Relaxed point defects in ScTaO4 (P2/c)

Each is one defect in a periodic cell, named by the atoms that it adds and removes. Nearby atoms may have rearranged, and its site needn't be the most stable one. Unless it was free, the lattice is the bulk crystal's, which may come from another functional.

One interstitial H atom (HO64Sc16Ta16, charge -2, atomic moments summing to 0.8 μB), loosely relaxed in r2SCAN:
97
Lattice="9.613 -5.6896 -0.0006 -9.613 -5.6896 0.0006 0.2522 -5.6896 -10.2183" pbc="T T T"
O 1.635 -14.85 -9.895
O -3.188 -14.843 -9.911
O -3.197 -9.161 -9.863
O 1.607 -9.142 -9.902
O 1.395 -12.046 -9.75
O -3.394 -12.071 -9.748
O 6.182 -12.045 -9.739
O 1.402 -6.348 -9.742
Ta 2.639 -13.243 -8.958
Sc 0.21 -16.039 -8.907
Ta -2.123 -13.277 -8.917
Sc -4.547 -10.464 -8.897
Sc 0.246 -10.375 -8.93
Sc 5.067 -10.359 -8.904
Ta -2.187 -7.528 -8.924
Ta 2.649 -7.514 -8.928
O -0.894 -12.037 -8.158
O 3.879 -12.046 -8.169
O -0.915 -6.363 -8.165
O -5.696 -12.085 -8.095
O -1.167 -14.842 -7.997
O -5.927 -9.153 -8.001
O -1.155 -9.153 -7.998
O 3.64 -9.158 -7.991
O 1.556 -13.645 -7.354
O 1.501 -7.964 -7.377
O 6.353 -7.942 -7.388
O -3.263 -7.944 -7.322
O -3.454 -10.764 -7.157
O 1.327 -10.742 -7.185
O 6.096 -10.722 -7.156
O 1.397 -5.065 -7.216
Sc 0.19 -12.405 -6.399
Ta -7.008 -9.566 -6.381
Ta -2.227 -9.562 -6.38
Ta 2.543 -9.527 -6.376
Sc -4.638 -6.668 -6.409
Sc 0.168 -6.667 -6.387
Ta 7.277 -9.484 -6.164
Sc 5.063 -6.819 -6.231
O -0.844 -5.001 -5.708
O -5.766 -10.73 -5.577
O -0.95 -10.717 -5.609
O 3.822 -10.682 -5.588
O -6.014 -7.925 -5.451
O 3.415 -7.846 -5.504
O -1.207 -13.559 -5.436
O -1.208 -7.921 -5.449
O 5.802 -8.536 -5.025
O 1.449 -9.15 -4.76
O -8.114 -9.141 -4.791
O -3.314 -9.124 -4.791
O 1.27 -12.04 -4.636
O -3.441 -11.819 -4.575
O -3.631 -6.458 -4.605
O 1.22 -6.33 -4.593
H -2.621 -4.499 -4.536
Sc 5.074 -10.272 -3.932
Sc 0.047 -4.651 -3.888
Sc 0.09 -10.42 -3.819
Sc -4.679 -10.341 -3.832
Ta -7.069 -7.505 -3.828
Ta -2.302 -7.542 -3.841
Ta 2.473 -7.519 -3.823
Ta 7.274 -7.535 -3.844
O -1.079 -6.315 -3.052
O 3.757 -6.346 -3.06
O -1.053 -12.016 -3.018
O -5.847 -6.311 -3.047
O -6.071 -9.113 -2.881
O -1.272 -9.137 -2.899
O 3.536 -9.131 -2.91
O -1.231 -3.379 -2.802
O 6.191 -7.959 -2.231
O -3.381 -7.945 -2.22
O 1.404 -7.937 -2.208
O 1.439 -2.222 -2.226
O 1.21 -10.732 -2.069
O -3.584 -5.024 -2.095
O 1.192 -5.017 -2.092
O 5.996 -5.032 -2.049
Ta -2.346 -9.551 -1.278
Ta 2.48 -9.556 -1.298
Sc -4.745 -6.679 -1.292
Sc 0.038 -6.67 -1.296
Sc 4.838 -6.676 -1.286
Ta -2.353 -3.847 -1.254
Ta 2.44 -3.845 -1.282
Sc 0.033 -1.014 -1.281
O -1.101 -10.728 -0.473
O -5.895 -5.037 -0.471
O -1.104 -5.036 -0.469
O 3.693 -5.026 -0.487
O -1.306 -7.947 -0.356
O 3.475 -7.93 -0.355
O -6.138 -7.921 -0.329
O -1.353 -2.234 -0.315

One interstitial H atom (HO160Sc40Ta40, charge +1), relaxed in r2SCAN:
241
Lattice="-14.5455 0 5.11 -9.4869 11.3792 -5.1086 -9.4869 -11.3792 -5.1086" pbc="T T T"
Ta -16.595 -1.851 -8.935
Sc -19.078 0.846 -8.858
O -20.175 -0.717 -8.094
O -15.357 -0.654 -8.147
O -15.653 2.228 -8.055
O -15.577 -3.454 -7.99
O -20.377 2.212 -7.99
O -17.691 -2.258 -7.333
O -17.695 3.461 -7.332
O -17.923 0.624 -7.155
O -22.722 0.654 -7.184
Sc -14.257 -6.706 -6.386
Ta -21.471 -3.872 -6.38
Ta -16.661 -3.868 -6.379
Ta -11.874 -3.842 -6.39
Sc -23.88 -1.006 -6.386
Sc -14.267 -1.005 -6.386
Ta -21.467 1.821 -6.374
Ta -16.681 1.83 -6.388
Ta -11.866 1.833 -6.384
Sc -19.077 4.688 -6.376
Sc -14.236 4.694 -6.355
Sc -19.057 -1.06 -6.331
O -20.227 -5.052 -5.578
O -15.408 -5.045 -5.585
O -10.613 -5.021 -5.595
O -20.223 0.636 -5.585
O -29.876 0.667 -5.58
O -25.038 0.652 -5.589
O -15.418 0.666 -5.601
O -10.615 0.656 -5.59
O -15.411 6.347 -5.585
O -10.606 6.341 -5.589
O -15.644 3.445 -5.457
O -10.701 -7.975 -5.416
O -15.631 -7.939 -5.432
O -20.452 -2.263 -5.428
O -25.257 -2.242 -5.434
O -15.641 -2.245 -5.439
O -10.841 -2.237 -5.438
O -25.264 3.445 -5.436
O -20.448 3.438 -5.437
O -10.84 3.447 -5.441
O -10.833 9.131 -5.432
O -12.913 -9.132 -4.796
O -22.566 -3.438 -4.781
O -17.758 -3.447 -4.782
O -12.953 -3.445 -4.78
O -27.386 2.249 -4.786
O -22.567 2.244 -4.785
O -17.762 2.244 -4.79
O -12.952 2.248 -4.779
O -12.95 7.93 -4.784
O -13.135 -6.359 -4.638
O -17.974 -6.343 -4.623
O -32.4 -0.667 -4.619
O -17.97 -0.655 -4.605
O -27.604 -0.646 -4.631
O -22.787 -0.648 -4.629
O -13.174 -0.65 -4.628
O -22.785 5.032 -4.629
O -17.977 5.038 -4.627
O -13.163 5.045 -4.613
Sc -23.961 -4.639 -3.862
Sc -14.32 -10.363 -3.836
Ta -16.728 -7.527 -3.83
Ta -11.899 -7.542 -3.831
Ta -7.1 -7.462 -3.785
Sc -19.129 -4.686 -3.825
Sc -14.314 -4.694 -3.828
Sc -9.521 -4.676 -3.828
Ta -26.349 -1.823 -3.835
Ta -21.544 -1.828 -3.828
Ta -16.717 -1.843 -3.825
Ta -11.925 -1.83 -3.831
Ta -7.12 -1.834 -3.831
Sc -28.75 1.01 -3.829
Sc -23.946 1.013 -3.83
Sc -19.135 1.009 -3.826
Sc -14.324 1.009 -3.831
Sc -9.517 1.008 -3.831
Ta -26.35 3.858 -3.828
Ta -21.535 3.855 -3.829
Ta -16.729 3.854 -3.841
Ta -11.916 3.854 -3.826
Sc -19.133 6.703 -3.833
Sc -14.33 6.703 -3.822
Sc -9.514 6.693 -3.828
Ta -16.722 9.546 -3.832
Ta -11.954 9.51 -3.836
O -25.097 -6.32 -3.066
O -20.29 -6.355 -3.027
O -15.468 -6.353 -3.038
O -10.66 -6.352 -3.041
O -5.864 -6.311 -3.011
O -20.286 -0.654 -3.038
O -15.473 -0.657 -3.036
O -10.675 -0.651 -3.037
O -5.867 -0.655 -3.038
O -25.101 -0.646 -3.036
O -25.1 5.037 -3.034
O -20.288 5.038 -3.04
O -15.482 5.036 -3.047
O -10.665 5.03 -3.032
O -5.86 5.031 -3.035
O -15.479 10.733 -3.041
O -15.704 -9.139 -2.877
O -15.7 -3.46 -2.886
O -25.325 -3.431 -2.882
O -20.506 -3.445 -2.877
O -10.898 -3.447 -2.886
O -6.087 -3.444 -2.881
O -25.329 2.247 -2.885
O -20.513 2.241 -2.884
O -15.708 2.241 -2.89
O -10.897 2.242 -2.879
O -6.077 2.242 -2.884
O -20.509 7.935 -2.883
O -15.711 7.939 -2.885
O -10.91 7.907 -2.88
O -22.618 -7.911 -2.226
O -17.825 -7.934 -2.227
O -12.988 -7.932 -2.239
O -17.811 -2.254 -2.223
O -27.437 -2.237 -2.226
O -22.62 -2.235 -2.222
O -13.011 -2.245 -2.225
O -8.205 -2.249 -2.229
O -27.449 3.445 -2.227
O -22.626 3.444 -2.227
O -17.816 3.445 -2.232
O -13.011 3.444 -2.222
O -8.195 3.441 -2.226
O -17.822 9.142 -2.229
O -13.028 9.117 -2.227
O -18.056 -10.724 -2.068
O -27.655 -5.035 -2.072
O -22.849 -5.006 -2.102
O -18.046 -5.049 -2.061
O -13.231 -5.046 -2.071
O -8.417 -5.044 -2.081
O -8.422 0.648 -2.074
O -27.665 0.66 -2.074
O -22.853 0.654 -2.074
O -18.043 0.652 -2.07
O -13.234 0.654 -2.069
O -27.645 6.345 -2.072
O -22.847 6.339 -2.076
O -18.048 6.344 -2.074
O -13.24 6.334 -2.068
O -8.424 6.334 -2.068
Ta -21.56 -9.533 -1.356
Ta -16.8 -9.546 -1.275
Sc -19.2 -6.705 -1.267
Sc -14.386 -6.71 -1.276
Sc -24.003 -6.598 -1.331
Ta -16.787 -3.867 -1.28
Ta -11.987 -3.857 -1.281
Ta -7.176 -3.859 -1.277
Ta -21.586 -3.849 -1.272
Sc -24.008 -1.006 -1.278
Sc -19.192 -1.015 -1.283
Sc -14.387 -1.013 -1.276
Sc -9.584 -1.016 -1.286
Sc -4.775 -1.015 -1.282
Ta -21.601 1.829 -1.277
Ta -16.793 1.832 -1.281
Ta -11.985 1.83 -1.275
Ta -7.171 1.829 -1.284
Sc -24.001 4.678 -1.276
Sc -19.199 4.677 -1.283
Sc -14.401 4.678 -1.292
Sc -9.572 4.674 -1.275
Ta -26.389 7.523 -1.284
Ta -21.6 7.518 -1.28
Ta -16.807 7.529 -1.279
Sc -19.2 10.364 -1.281
O -20.359 -5.052 -0.47
O -15.541 -5.048 -0.484
O -10.734 -5.035 -0.486
O -20.352 0.644 -0.486
O -1.127 0.632 -0.467
O -15.545 0.651 -0.486
O -10.734 0.651 -0.484
O -5.916 0.654 -0.486
O -20.351 6.339 -0.483
O -15.554 6.345 -0.498
O -20.637 -7.962 -0.306
O -20.568 -2.252 -0.326
O -15.762 -2.251 -0.329
O -10.959 -2.245 -0.328
O -6.151 -2.243 -0.33
O -20.572 3.442 -0.331
O -15.765 3.444 -0.331
O -10.965 3.452 -0.327
O -20.573 9.134 -0.327
H -23.756 -8.649 0.002
O -22.898 -9.092 0.286
O -22.686 -3.449 0.329
O -17.872 -3.447 0.328
O -13.072 -3.447 0.327
O -8.265 -3.446 0.324
O -22.684 2.24 0.331
O -17.878 2.243 0.332
O -8.26 2.241 0.324
O -13.069 2.252 0.339
O -22.685 7.926 0.328
O -17.886 7.936 0.33
O -22.911 -6.346 0.466
O -18.123 -6.346 0.489
O -22.912 -0.655 0.481
O -18.102 -0.657 0.477
O -13.296 -0.652 0.484
O -8.489 -0.658 0.474
O -3.682 -0.653 0.484
O -22.908 5.033 0.482
O -18.108 5.029 0.481
O -13.305 5.062 0.468
Sc -19.243 -4.656 1.279
Sc -14.448 -4.686 1.273
Ta -16.85 -1.831 1.273
Ta -12.047 -1.835 1.276
Sc -19.263 1 1.265
Sc -14.454 1.003 1.266
Sc -9.613 0.982 1.253
Ta -21.657 3.855 1.276
Ta -16.855 3.855 1.27
Ta -12.07 3.888 1.252
Sc -19.259 6.692 1.276
O -15.604 -0.651 2.075
O -10.804 -0.646 2.075
O -15.821 -3.445 2.225
O -15.819 2.24 2.22
O -11.018 2.226 2.208
O -17.938 -2.244 2.879
O -13.134 -2.241 2.884
O -17.904 3.454 2.909
O -18.155 0.645 3.027
O -13.365 0.667 3.041
Sc -14.513 -1.018 3.829
Ta -16.905 1.812 3.814
